Relaxed structures from a DFT study of Pb on Si's site at the single Shockley stacking fault (3,1) on (0001) in SiC (P63mc); 4H polytype

They can include metastable forms, forms that only their symmetry keeps from distorting, and reference structures, such as a clean host or a free molecule. Many lattices were held, and may come from another functional. Learned potentials proposed many of the starting structures, and made any amorphous part.

A periodic cell with the fault and a point defect at one site (144 C, 1 Pb and 143 Si atoms), relaxed in r2SCAN:
288
Lattice="9.2277 -5.3276 0 0 10.6552 0 -1.538 -0.8879 30.2142" pbc="T T T"
Si 4.614 -2.664 0.01
Si 7.69 -2.664 0.012
Si 0 -0.001 0.01
Si 3.076 -0.001 0.01
Si 6.153 -0.001 0.01
Si 1.537 2.663 0.01
Si 4.614 2.663 0.009
Si 7.691 2.663 0.01
Si 0 5.327 0.01
Si 3.076 5.328 0.01
Si 6.153 5.328 0.009
Si 1.538 7.991 0.012
C 4.615 -2.664 1.901
C 7.69 -2.664 1.902
C 0 -0.001 1.901
C 3.076 -0.001 1.901
C 6.153 -0.001 1.901
C 1.538 2.663 1.901
C 4.615 2.664 1.9
C 7.691 2.663 1.901
C 0.001 5.327 1.901
C 3.077 5.328 1.901
C 6.152 5.328 1.901
C 1.539 7.991 1.902
Si 7.69 -4.44 2.523
Si 3.076 -1.776 2.523
Si 6.153 -1.776 2.523
Si 1.538 0.887 2.522
Si 4.614 0.888 2.522
Si 7.691 0.887 2.523
Si 0.001 3.551 2.523
Si 3.076 3.551 2.522
Si 6.152 3.551 2.522
Si 1.539 6.215 2.523
Si 4.614 6.215 2.523
Si 0.001 8.879 2.523
C 7.69 -4.44 4.408
C 3.077 -1.776 4.408
C 6.153 -1.776 4.408
C 1.539 0.888 4.407
C 4.615 0.888 4.407
C 7.691 0.888 4.407
C 0.001 3.551 4.408
C 3.077 3.551 4.407
C 6.153 3.552 4.407
C 1.539 6.215 4.408
C 4.615 6.216 4.407
C 0.001 8.879 4.408
Si 6.152 -3.552 5.037
Si 1.538 -0.888 5.037
Si 4.615 -0.888 5.036
Si 7.691 -0.888 5.037
Si 0.001 1.775 5.036
Si 3.077 1.776 5.036
Si 6.153 1.776 5.036
Si 1.539 4.439 5.036
Si 4.614 4.44 5.036
Si 7.69 4.439 5.036
Si 0.001 7.103 5.037
Si 3.077 7.103 5.036
C 6.152 -3.552 6.927
C 1.538 -0.888 6.927
C 4.614 -0.888 6.927
C 7.691 -0.888 6.927
C 0 1.775 6.927
C 3.076 1.775 6.927
C 6.152 1.775 6.926
C 1.538 4.439 6.927
C 4.614 4.439 6.926
C 7.69 4.439 6.927
C 0 7.103 6.927
C 3.076 7.104 6.927
Si 7.69 -4.44 7.549
Si 3.077 -1.776 7.549
Si 6.152 -1.776 7.549
Si 1.538 0.888 7.549
Si 4.614 0.888 7.549
Si 7.69 0.888 7.549
Si 0.001 3.551 7.549
Si 3.076 3.551 7.549
Si 6.152 3.551 7.549
Si 1.539 6.215 7.549
Si 4.614 6.215 7.548
Si 0 8.879 7.549
C 7.691 -4.44 9.433
C 3.077 -1.775 9.434
C 6.153 -1.776 9.433
C 1.539 0.888 9.434
C 4.615 0.888 9.434
C 7.691 0.888 9.433
C 0.002 3.551 9.434
C 3.077 3.552 9.434
C 6.152 3.551 9.433
C 1.539 6.216 9.433
C 4.614 6.216 9.433
C 0.001 8.88 9.433
Si 4.615 -2.663 10.062
Si 7.691 -2.664 10.062
Si 0.002 0 10.063
Si 3.077 0 10.064
Si 6.153 0 10.063
Si 1.54 2.664 10.064
Si 4.615 2.664 10.063
Si 7.69 2.664 10.062
Si 0.002 5.328 10.062
Si 3.077 5.327 10.063
Si 6.152 5.327 10.062
Si 1.539 7.992 10.062
C 4.616 -2.662 11.952
C 7.692 -2.664 11.952
C 0.002 0.001 11.955
C 3.078 0.001 11.956
C 6.153 0.001 11.955
C 1.54 2.664 11.956
C 4.615 2.664 11.955
C 7.69 2.663 11.952
C 0.003 5.328 11.952
C 3.077 5.327 11.955
C 6.152 5.328 11.952
C 1.539 7.993 11.952
Si 7.69 -4.441 12.574
Si 3.077 -1.776 12.576
Si 6.155 -1.776 12.574
Si 1.541 0.889 12.58
Si 4.615 0.889 12.58
Si 7.693 0.887 12.574
Si 0.002 3.552 12.576
Si 3.078 3.551 12.58
Si 6.153 3.552 12.576
Si 1.54 6.218 12.574
Si 4.615 6.218 12.574
Si 0 8.879 12.574
C 7.688 -4.442 14.458
C 3.077 -1.775 14.462
C 6.158 -1.777 14.458
C 1.54 0.889 14.468
C 4.616 0.888 14.468
C 7.695 0.886 14.458
C 0.002 3.552 14.462
C 3.078 3.552 14.468
C 6.154 3.552 14.462
C 1.54 6.221 14.458
C 4.615 6.221 14.458
C -0.003 8.879 14.458
Si 6.153 -3.551 15.085
Si 1.533 -0.892 15.081
Si 4.622 -0.892 15.081
Si 7.693 -0.888 15.088
Si -0.006 1.773 15.081
Si 3.078 1.776 15.102
Si 6.161 1.773 15.081
Si 1.539 4.449 15.081
Si 4.617 4.448 15.081
Si 7.69 4.44 15.089
Si 0.002 7.104 15.085
Si 3.078 7.106 15.088
C 6.153 -3.551 16.972
C 1.527 -0.899 16.96
C 4.627 -0.899 16.96
C 7.69 -0.887 16.979
C -0.015 1.771 16.961
C 3.077 1.776 17.008
C 6.169 1.771 16.96
C 7.691 4.44 16.98
C 1.535 4.456 16.96
C 4.619 4.456 16.96
C 0.001 7.104 16.971
C 3.077 7.103 16.979
Si 4.618 -2.673 17.609
Si 7.681 -2.662 17.609
Si 0.003 0.001 17.606
Si 3.077 -0.044 17.575
Si 6.151 0.001 17.606
Si 1.501 2.686 17.575
Si 4.653 2.686 17.574
Si 7.7 2.665 17.609
Si -0.005 5.335 17.609
Si 3.077 5.325 17.605
Si 6.158 5.335 17.609
Si 1.535 7.983 17.609
C 3.076 -0.244 19.423
C 1.327 2.785 19.423
C 4.825 2.785 19.422
C 4.623 -2.704 19.507
C 7.65 -2.653 19.507
C 0.012 0.007 19.507
C 6.14 0.007 19.507
C 7.729 2.675 19.507
C 3.076 5.313 19.507
C -0.03 5.355 19.507
C 6.181 5.356 19.507
C 1.528 7.951 19.507
Si 6.151 -3.552 20.143
Si 1.525 -0.944 20.134
Si 4.626 -0.944 20.134
Si 7.678 -0.882 20.137
Si -0.055 1.792 20.134
Si 6.207 1.792 20.134
Si 7.701 4.446 20.137
Si 1.496 4.478 20.134
Si 4.656 4.478 20.134
Si 0 7.103 20.143
Si 3.075 7.09 20.137
Pb 3.076 1.775 20.17
C 6.151 -3.553 22.042
C 1.543 -0.89 22.038
C 4.608 -0.89 22.038
C 7.685 -0.887 22.036
C 0.001 1.781 22.038
C 6.149 1.78 22.038
C 1.533 4.435 22.038
C 4.617 4.434 22.038
C 7.693 4.441 22.036
C -0.001 7.103 22.042
C 3.075 7.098 22.036
C 3.075 1.775 22.32
Si 4.611 -2.668 22.667
Si 7.687 -2.661 22.667
Si 0.003 0.001 22.663
Si 3.075 -0.029 22.731
Si 6.148 0.001 22.663
Si 1.513 2.677 22.731
Si 4.638 2.677 22.731
Si 7.691 2.667 22.668
Si -0.005 5.327 22.667
Si 3.075 5.323 22.663
Si 6.155 5.327 22.667
Si 1.539 7.987 22.667
C 4.611 -2.668 24.557
C 7.687 -2.661 24.558
C 0.002 0.001 24.554
C 3.075 -0.023 24.602
C 6.149 0.001 24.555
C 1.518 2.674 24.602
C 4.633 2.674 24.602
C 7.691 2.666 24.558
C -0.005 5.327 24.558
C 3.075 5.324 24.554
C 6.155 5.327 24.558
C 1.539 7.987 24.558
Si 7.691 -4.438 25.188
Si 3.075 -1.791 25.209
Si 6.148 -1.777 25.188
Si 1.534 0.885 25.204
Si 4.616 0.885 25.204
Si 7.688 0.89 25.188
Si -0.013 3.558 25.209
Si 3.075 3.555 25.204
Si 6.164 3.559 25.209
Si 1.536 6.212 25.188
Si 4.615 6.212 25.188
Si 0.003 8.879 25.188
C 7.691 -4.438 27.083
C 3.076 -1.785 27.096
C 6.149 -1.776 27.083
C 1.537 0.887 27.093
C 4.615 0.887 27.093
C 7.688 0.889 27.083
C -0.008 3.555 27.096
C 3.076 3.552 27.093
C 6.159 3.555 27.096
C 1.537 6.213 27.083
C 4.615 6.213 27.083
C 0.002 8.879 27.083
Si 4.615 -2.668 27.71
Si 7.686 -2.663 27.71
Si 0 -0.001 27.709
Si 3.076 -0.004 27.711
Si 6.152 -0.001 27.709
Si 1.535 2.665 27.711
Si 4.616 2.665 27.711
Si 7.693 2.664 27.71
Si -0.003 5.33 27.711
Si 3.076 5.328 27.709
Si 6.154 5.33 27.71
Si 1.537 7.987 27.711
C 4.615 -2.666 29.595
C 7.688 -2.665 29.595
C -0.001 -0.001 29.594
C 3.076 -0.002 29.596
C 6.153 -0.001 29.595
C 1.537 2.664 29.596
C 4.615 2.664 29.596
C 7.692 2.663 29.595
C 0 5.329 29.596
C 3.076 5.328 29.594
C 6.153 5.329 29.595
C 1.537 7.989 29.595

A periodic cell with the fault and a point defect at one site (144 C, 1 Pb and 143 Si atoms), relaxed in r2SCAN:
288
Lattice="9.2277 -5.3276 0 0 10.6552 0 -1.538 -0.8879 30.2142" pbc="T T T"
C 3.288 -0.121 1.803
C 1.539 2.909 1.803
C 9.017 5.206 1.803
C 4.642 -2.69 1.888
C 7.7 -2.669 1.885
C 6.191 -0.009 1.887
C 7.663 2.637 1.887
C 4.605 2.659 1.885
C 6.114 5.318 1.887
C -0.009 5.367 1.888
C 3.087 5.367 1.887
C 1.539 8.003 1.885
Si 7.635 -4.45 2.509
Si 3.114 -1.817 2.509
Si 6.162 -1.78 2.513
Pb 1.538 0.889 2.539
Si 4.67 0.877 2.508
Si 7.69 0.889 2.517
Si 6.143 3.547 2.513
Si -0.017 3.606 2.508
Si 3.094 3.606 2.508
Si 1.539 6.227 2.513
Si 4.615 6.217 2.518
Si -0.037 8.838 2.509
C 7.692 -4.439 4.408
C 3.075 -1.774 4.408
C 6.153 -1.776 4.407
C 4.612 0.888 4.407
C 7.69 0.889 4.409
C 0.001 3.551 4.407
C 3.075 3.551 4.407
C 6.151 3.552 4.407
C 1.538 6.218 4.407
C 4.614 6.216 4.409
C 0.001 8.881 4.408
C 1.538 0.889 4.687
Si 6.151 -3.552 5.043
Si 4.615 -0.888 5.043
Si 7.69 -0.886 5.043
Si 6.153 1.776 5.043
Si 1.538 4.441 5.043
Si 4.614 4.442 5.043
Si 7.689 4.44 5.043
Si -0.001 7.103 5.043
Si 3.077 7.103 5.043
Si 1.538 -0.915 5.102
Si -0.024 1.79 5.101
Si 3.1 1.79 5.101
C 6.149 -3.551 6.938
C 4.611 -0.886 6.941
C 7.688 -0.886 6.938
C 6.154 1.777 6.938
C 1.538 4.437 6.941
C 4.615 4.442 6.938
C 7.692 4.441 6.941
C -0.001 7.102 6.938
C 3.076 7.102 6.938
C 1.537 -0.91 6.98
C -0.02 1.787 6.98
C 3.095 1.788 6.98
Si 7.681 -4.439 7.578
Si 3.08 -1.783 7.578
Si 6.151 -1.775 7.563
Si 1.538 0.888 7.571
Si 4.622 0.889 7.578
Si 7.69 0.888 7.562
Si -0.005 3.559 7.578
Si 3.08 3.56 7.578
Si 6.152 3.553 7.563
Si 1.538 6.215 7.563
Si 4.614 6.216 7.562
Si -0.004 8.872 7.578
C 7.685 -4.442 9.461
C 3.08 -1.779 9.461
C 6.153 -1.776 9.451
C 1.538 0.888 9.458
C 4.618 0.886 9.46
C 7.69 0.888 9.451
C -0.001 3.557 9.46
C 3.076 3.557 9.46
C 6.151 3.551 9.451
C 1.538 6.217 9.451
C 4.614 6.216 9.451
C -0.005 8.877 9.461
Si 4.617 -2.665 10.085
Si 7.689 -2.663 10.085
Si -0.002 -0.001 10.085
Si 3.077 -0.001 10.085
Si 6.154 -0.002 10.085
Si 1.538 2.666 10.085
Si 4.614 2.664 10.084
Si 7.687 2.663 10.086
Si 0 5.331 10.086
Si 3.076 5.331 10.085
Si 6.149 5.326 10.086
Si 1.538 7.991 10.085
C 4.615 -2.665 11.977
C 7.689 -2.664 11.976
C -0.001 0 11.977
C 3.076 0 11.976
C 6.153 -0.001 11.977
C 1.538 2.665 11.976
C 4.614 2.664 11.976
C 7.688 2.663 11.977
C 0 5.33 11.977
C 3.076 5.33 11.977
C 6.15 5.327 11.977
C 1.538 7.991 11.976
Si 7.689 -4.44 12.598
Si 3.076 -1.776 12.598
Si 6.152 -1.776 12.599
Si 1.538 0.888 12.598
Si 4.614 0.888 12.598
Si 7.69 0.888 12.599
Si 0 3.553 12.598
Si 3.076 3.552 12.598
Si 6.151 3.551 12.599
Si 1.538 6.216 12.599
Si 4.614 6.216 12.6
Si -0.001 8.879 12.598
C 7.689 -4.439 14.484
C 3.076 -1.776 14.484
C 6.152 -1.776 14.485
C 1.538 0.888 14.483
C 4.614 0.888 14.484
C 7.69 0.888 14.485
C 0 3.552 14.484
C 3.076 3.552 14.484
C 6.152 3.552 14.485
C 1.538 6.216 14.485
C 4.614 6.216 14.485
C 0 8.879 14.484
Si 6.152 -3.552 15.108
Si 1.538 -0.888 15.107
Si 4.614 -0.888 15.108
Si 7.69 -0.888 15.108
Si 0 1.776 15.107
Si 3.076 1.776 15.107
Si 6.152 1.776 15.108
Si 1.538 4.44 15.108
Si 4.614 4.44 15.108
Si 7.69 4.44 15.108
Si 0 7.103 15.108
Si 3.076 7.103 15.108
C 6.152 -3.552 16.994
C 1.538 -0.888 16.993
C 4.614 -0.888 16.993
C 7.69 -0.888 16.994
C 0 1.776 16.993
C 3.076 1.776 16.993
C 6.152 1.776 16.994
C 1.538 4.44 16.993
C 4.614 4.44 16.994
C 7.69 4.44 16.993
C 0 7.104 16.994
C 3.076 7.103 16.994
Si 4.614 -2.664 17.622
Si 7.69 -2.664 17.622
Si 0.001 0 17.621
Si 3.076 0 17.621
Si 6.152 0 17.622
Si 1.538 2.664 17.621
Si 4.614 2.664 17.622
Si 7.69 2.664 17.622
Si 0 5.328 17.622
Si 3.076 5.327 17.622
Si 6.152 5.328 17.622
Si 1.538 7.992 17.622
C 4.613 -2.664 19.512
C 7.689 -2.664 19.512
C 0 0 19.512
C 3.075 0 19.512
C 6.152 0 19.512
C 1.538 2.663 19.512
C 4.614 2.664 19.512
C 7.69 2.664 19.512
C 0 5.327 19.512
C 3.076 5.327 19.512
C 6.152 5.328 19.512
C 1.538 7.991 19.512
Si 6.152 -3.552 20.139
Si 1.538 -0.888 20.139
Si 4.613 -0.888 20.139
Si 7.689 -0.889 20.139
Si 0 1.776 20.139
Si 3.076 1.776 20.139
Si 6.152 1.776 20.139
Si 1.538 4.439 20.139
Si 4.614 4.44 20.139
Si 7.69 4.44 20.14
Si 0 7.103 20.139
Si 3.075 7.103 20.139
C 6.151 -3.552 22.03
C 1.537 -0.888 22.03
C 4.613 -0.888 22.029
C 7.689 -0.889 22.029
C 0 1.775 22.03
C 3.076 1.776 22.029
C 6.152 1.776 22.029
C 1.538 4.439 22.029
C 4.614 4.44 22.029
C 7.689 4.439 22.03
C 0 7.103 22.03
C 3.075 7.103 22.029
Si 4.613 -2.664 22.651
Si 7.689 -2.665 22.653
Si 0 0 22.653
Si 3.075 0 22.653
Si 6.151 0 22.651
Si 1.538 2.663 22.653
Si 4.614 2.664 22.651
Si 7.69 2.663 22.653
Si 0 5.326 22.651
Si 3.075 5.327 22.651
Si 6.152 5.328 22.653
Si 1.537 7.991 22.653
C 4.613 -2.663 24.534
C 7.689 -2.664 24.539
C 0 0 24.539
C 3.076 0.001 24.539
C 6.152 0 24.534
C 1.538 2.663 24.539
C 4.615 2.664 24.534
C 7.69 2.664 24.539
C 0 5.326 24.534
C 3.076 5.328 24.534
C 6.152 5.328 24.539
C 1.537 7.991 24.539
Si 7.691 -4.44 25.17
Si 3.076 -1.776 25.166
Si 6.149 -1.775 25.164
Si 1.537 0.887 25.17
Si 4.616 0.89 25.164
Si 7.69 0.886 25.164
Si 0 3.552 25.166
Si 3.078 3.553 25.164
Si 6.152 3.552 25.166
Si 1.537 6.213 25.164
Si 4.612 6.217 25.164
Si 0 8.881 25.17
C 7.69 -4.439 27.064
C 3.076 -1.775 27.058
C 6.147 -1.773 27.053
C 1.538 0.888 27.064
C 4.618 0.892 27.053
C 7.691 0.883 27.053
C 0.001 3.552 27.058
C 3.082 3.554 27.053
C 6.153 3.552 27.057
C 1.538 6.211 27.053
C 4.611 6.219 27.053
C 0 8.88 27.064
Si 4.613 -2.662 27.682
Si 7.684 -2.658 27.674
Si 0 0.001 27.696
Si 3.084 0.004 27.674
Si 6.153 0.001 27.679
Si 1.545 2.669 27.674
Si 4.616 2.665 27.682
Si 7.689 2.656 27.674
Si 0.001 5.326 27.682
Si 3.077 5.328 27.679
Si 6.145 5.331 27.674
Si 1.539 7.984 27.674
C 4.615 -2.663 29.573
C 7.679 -2.651 29.553
C 0.001 0.001 29.602
C 3.093 0.006 29.553
C 6.153 0.001 29.565
C 7.687 2.648 29.553
C 1.551 2.676 29.553
C 4.615 2.664 29.572
C 0.001 5.329 29.572
C 3.077 5.329 29.565
C 6.137 5.333 29.553
C 1.543 7.976 29.553
Si 6.154 -3.552 30.198
Si 1.578 -0.909 30.168
Si 4.624 -0.888 30.203
Si 7.687 -0.879 30.203
Si 0.001 1.822 30.168
Si 3.076 1.776 30.198
Si 6.148 1.77 30.203
Si 1.543 4.449 30.203
Si 4.606 4.439 30.203
Si 7.652 4.418 30.168
Si 0.001 7.106 30.198
Si 3.082 7.097 30.203

A periodic cell with the fault and a point defect at one site (144 C, 1 Pb and 143 Si atoms), relaxed in r2SCAN:
288
Lattice="9.2277 -5.3276 0 0 10.6552 0 -1.538 -0.8879 30.2142" pbc="T T T"
Si 4.602 -2.656 -0.002
Pb 0.001 0.001 0.005
Si 6.153 0.001 -0.003
Si 4.628 2.672 -0.002
Si 0.001 5.313 -0.002
Si 3.077 5.328 -0.003
C 4.612 -2.661 1.896
C 7.688 -2.667 1.895
C 3.076 0.006 1.895
C 6.154 0.001 1.897
C 1.544 2.66 1.895
C 4.619 2.667 1.896
C 7.697 2.663 1.895
C 0.002 5.324 1.896
C 3.078 5.328 1.897
C 6.155 5.334 1.895
C 1.534 7.991 1.895
C 0.002 0.001 2.162
Si 3.074 -1.773 2.519
Si 6.15 -1.775 2.524
Si 4.618 0.892 2.524
Si 7.693 0.885 2.524
Si 0.002 3.548 2.519
Si 3.082 3.553 2.524
Si 6.157 3.555 2.519
Si 1.538 6.213 2.524
Si 4.613 6.219 2.524
Si 7.669 -4.426 2.583
Si 1.562 0.902 2.583
Si 0.002 8.854 2.583
C 3.075 -1.774 4.411
C 6.15 -1.775 4.414
C 4.618 0.892 4.414
C 7.693 0.885 4.414
C 0.002 3.549 4.411
C 3.081 3.553 4.414
C 6.156 3.554 4.411
C 1.538 6.213 4.414
C 4.613 6.219 4.414
C 7.673 -4.428 4.456
C 1.558 0.899 4.456
C 0.002 8.858 4.456
Si 4.614 -0.885 5.044
Si 7.69 -0.89 5.044
Si 6.157 1.777 5.044
Si 1.541 4.437 5.044
Si 4.617 4.443 5.044
Si 3.074 7.104 5.044
Si 6.141 -3.544 5.064
Si 1.542 -0.889 5.06
Si 0.002 1.78 5.06
Si 3.09 1.783 5.065
Si 7.688 4.439 5.06
Si 0.002 7.09 5.064
C 1.54 -0.888 6.948
C 4.613 -0.886 6.939
C 7.69 -0.89 6.939
C 0.001 1.777 6.949
C 6.155 1.776 6.939
C 1.54 4.438 6.939
C 4.616 4.442 6.939
C 7.69 4.439 6.949
C 3.075 7.104 6.939
C 6.146 -3.547 6.952
C 3.084 1.78 6.952
C 0.001 7.096 6.951
Si 7.688 -4.438 7.567
Si 3.077 -1.776 7.565
Si 6.15 -1.773 7.566
Si 1.541 0.89 7.567
Si 4.618 0.889 7.566
Si 7.69 0.885 7.566
Si 0.001 3.553 7.565
Si 3.079 3.555 7.566
Si 6.152 3.552 7.565
Si 1.54 6.213 7.566
Si 4.611 6.217 7.566
Si 0.001 8.877 7.567
C 7.69 -4.439 9.452
C 3.078 -1.776 9.45
C 6.152 -1.774 9.451
C 1.539 0.889 9.452
C 4.616 0.888 9.452
C 7.689 0.887 9.451
C 0.001 3.553 9.45
C 3.077 3.554 9.452
C 6.152 3.552 9.45
C 1.54 6.215 9.451
C 4.613 6.215 9.452
C 0.001 8.879 9.452
Si 4.615 -2.664 10.08
Si 7.69 -2.663 10.08
Si 0.001 0 10.08
Si 3.078 0 10.08
Si 6.153 0 10.082
Si 1.539 2.665 10.08
Si 4.614 2.664 10.08
Si 7.69 2.664 10.08
Si 0.001 5.328 10.08
Si 3.077 5.328 10.082
Si 6.152 5.328 10.08
Si 1.539 7.991 10.08
C 4.615 -2.663 11.972
C 7.691 -2.663 11.971
C 0.001 0.001 11.971
C 3.077 0 11.971
C 6.153 0.001 11.973
C 1.539 2.665 11.971
C 4.614 2.664 11.972
C 7.69 2.664 11.971
C 0.001 5.328 11.972
C 3.077 5.328 11.973
C 6.152 5.328 11.971
C 1.539 7.992 11.971
Si 7.691 -4.439 12.593
Si 3.077 -1.775 12.593
Si 6.153 -1.775 12.594
Si 1.539 0.889 12.593
Si 4.614 0.888 12.594
Si 7.69 0.889 12.594
Si 0.001 3.552 12.594
Si 3.077 3.552 12.594
Si 6.152 3.552 12.593
Si 1.539 6.216 12.594
Si 4.615 6.216 12.594
Si 0.001 8.88 12.593
C 7.69 -4.439 14.479
C 3.076 -1.775 14.479
C 6.152 -1.775 14.48
C 1.538 0.889 14.479
C 4.614 0.889 14.48
C 7.69 0.889 14.48
C 0 3.553 14.479
C 3.076 3.552 14.48
C 6.152 3.552 14.479
C 1.538 6.216 14.48
C 4.614 6.216 14.48
C 0 8.88 14.479
Si 6.152 -3.551 15.103
Si 1.538 -0.887 15.103
Si 4.614 -0.887 15.103
Si 7.69 -0.887 15.103
Si 0 1.776 15.103
Si 3.076 1.777 15.103
Si 6.152 1.777 15.103
Si 1.538 4.44 15.103
Si 4.614 4.44 15.103
Si 7.69 4.44 15.103
Si 0 7.104 15.103
Si 3.076 7.104 15.103
C 6.152 -3.551 16.989
C 1.537 -0.887 16.989
C 4.614 -0.887 16.989
C 7.69 -0.887 16.989
C 0 1.776 16.989
C 3.076 1.777 16.989
C 6.152 1.777 16.989
C 1.538 4.44 16.989
C 4.614 4.44 16.989
C 7.69 4.44 16.989
C 0 7.104 16.989
C 3.076 7.104 16.989
Si 4.614 -2.664 17.617
Si 7.69 -2.663 17.617
Si 0 0.001 17.618
Si 3.075 0.001 17.617
Si 6.152 0.001 17.617
Si 1.538 2.664 17.617
Si 4.614 2.664 17.618
Si 7.689 2.665 17.618
Si -0.001 5.328 17.617
Si 3.076 5.328 17.617
Si 6.152 5.328 17.618
Si 1.538 7.992 17.617
C 4.613 -2.664 19.507
C 7.689 -2.664 19.508
C -0.001 0 19.509
C 3.074 0 19.507
C 6.151 0 19.507
C 1.537 2.663 19.507
C 4.613 2.664 19.508
C 7.689 2.664 19.509
C -0.002 5.328 19.507
C 3.075 5.328 19.507
C 6.151 5.328 19.509
C 1.536 7.992 19.508
Si 6.151 -3.552 20.136
Si 1.537 -0.888 20.136
Si 4.613 -0.888 20.132
Si 7.689 -0.888 20.135
Si -0.001 1.776 20.136
Si 3.075 1.776 20.135
Si 6.151 1.776 20.136
Si 1.537 4.44 20.132
Si 4.613 4.44 20.136
Si 7.689 4.44 20.137
Si -0.001 7.104 20.136
Si 3.074 7.104 20.135
C 6.15 -3.552 22.027
C 1.537 -0.888 22.027
C 4.613 -0.888 22.02
C 7.689 -0.889 22.026
C -0.001 1.776 22.027
C 3.075 1.776 22.026
C 6.151 1.776 22.028
C 1.537 4.44 22.02
C 4.612 4.44 22.027
C 7.689 4.44 22.029
C -0.001 7.103 22.027
C 3.074 7.104 22.026
Si 4.612 -2.661 22.646
Si 3.078 0 22.646
Si 6.149 -0.002 22.646
Si 1.538 2.667 22.646
Si 0.001 5.326 22.646
Si 3.072 5.327 22.646
Si 7.689 -2.664 22.651
Si -0.001 0 22.651
Si 4.613 2.664 22.651
Si 7.689 2.663 22.652
Si 6.15 5.328 22.651
Si 1.537 7.992 22.65
C 4.61 -2.658 24.529
C 7.689 -2.664 24.537
C 0.003 0.002 24.538
C 3.081 0 24.529
C 6.148 -0.005 24.529
C 1.541 2.669 24.529
C 4.614 2.665 24.537
C 7.689 2.66 24.538
C 0.002 5.323 24.529
C 3.069 5.328 24.529
C 6.148 5.33 24.538
C 1.537 7.992 24.537
Si 7.689 -4.439 25.167
Si 3.074 -1.772 25.166
Si 6.15 -1.779 25.166
Si 1.551 0.896 25.152
Si 4.617 0.888 25.166
Si 7.689 0.873 25.152
Si 0.002 3.549 25.166
Si 3.078 3.555 25.166
Si 6.151 3.552 25.167
Si 1.534 6.216 25.166
Si 4.601 6.223 25.152
Si 0 8.879 25.167
C 1.567 0.905 27.03
C 7.69 0.856 27.03
C 4.586 6.233 27.03
C 7.69 -4.442 27.065
C 3.07 -1.768 27.062
C 6.149 -1.785 27.062
C 4.624 0.89 27.061
C 0.004 3.543 27.062
C 3.083 3.56 27.061
C 6.155 3.554 27.065
C 1.529 6.218 27.062
C -0.002 8.881 27.065
Si 0.038 0.022 27.646
Si 7.69 2.621 27.646
Si 6.115 5.35 27.646
Si 4.603 -2.658 27.684
Si 7.69 -2.668 27.69
Si 3.087 0.008 27.684
Si 6.153 -0.012 27.684
Si 1.55 2.67 27.684
Si 4.619 2.667 27.69
Si -0.001 5.315 27.684
Si 3.066 5.336 27.684
Si 1.534 7.995 27.69
C 0.213 0.123 29.489
C 7.691 2.419 29.489
C 5.941 5.451 29.489
C 7.691 -2.677 29.583
C 4.583 -2.637 29.577
C 3.116 0.015 29.576
C 6.146 -0.041 29.576
C 1.571 2.691 29.576
C 4.627 2.672 29.583
C 0.008 5.287 29.577
C 3.038 5.343 29.576
C 1.527 7.999 29.583
Si 6.11 -3.512 30.205
Si 1.595 -0.869 30.205
Si 6.141 1.72 30.205
Si 0.045 1.815 30.205
Si 4.56 4.459 30.205
Si 0.014 7.047 30.205
